Relaxed crystal structures

InAlO2 (Ima2), relaxed in r2SCAN+rVV10:
{"group": "Ima2", "cell": {"a": 5.596, "b": 7.867, "c": 5.08}, "sites": [["In", "4b", 0.25, 0.1298, 0], ["Al", "4b", 0.25, 0.6261, 0.0394], ["O", "4a", 0, 0, 0.6447], ["O", "4b", 0.25, 0.6751, 0.7031]]}

InAlO2 (Pna21), relaxed in r2SCAN+rVV10:
{"group": "Pna2_1", "cell": {"a": 5.626, "b": 8.067, "c": 5.596}, "sites": [["In", "4a", 0.0984, 0.114, 0], ["Al", "4a", 0.0304, 0.6253, 0.0982], ["O", "4a", 0.037, 0.5117, 0.369], ["O", "4a", 0.1927, 0.2239, 0.6242]]}
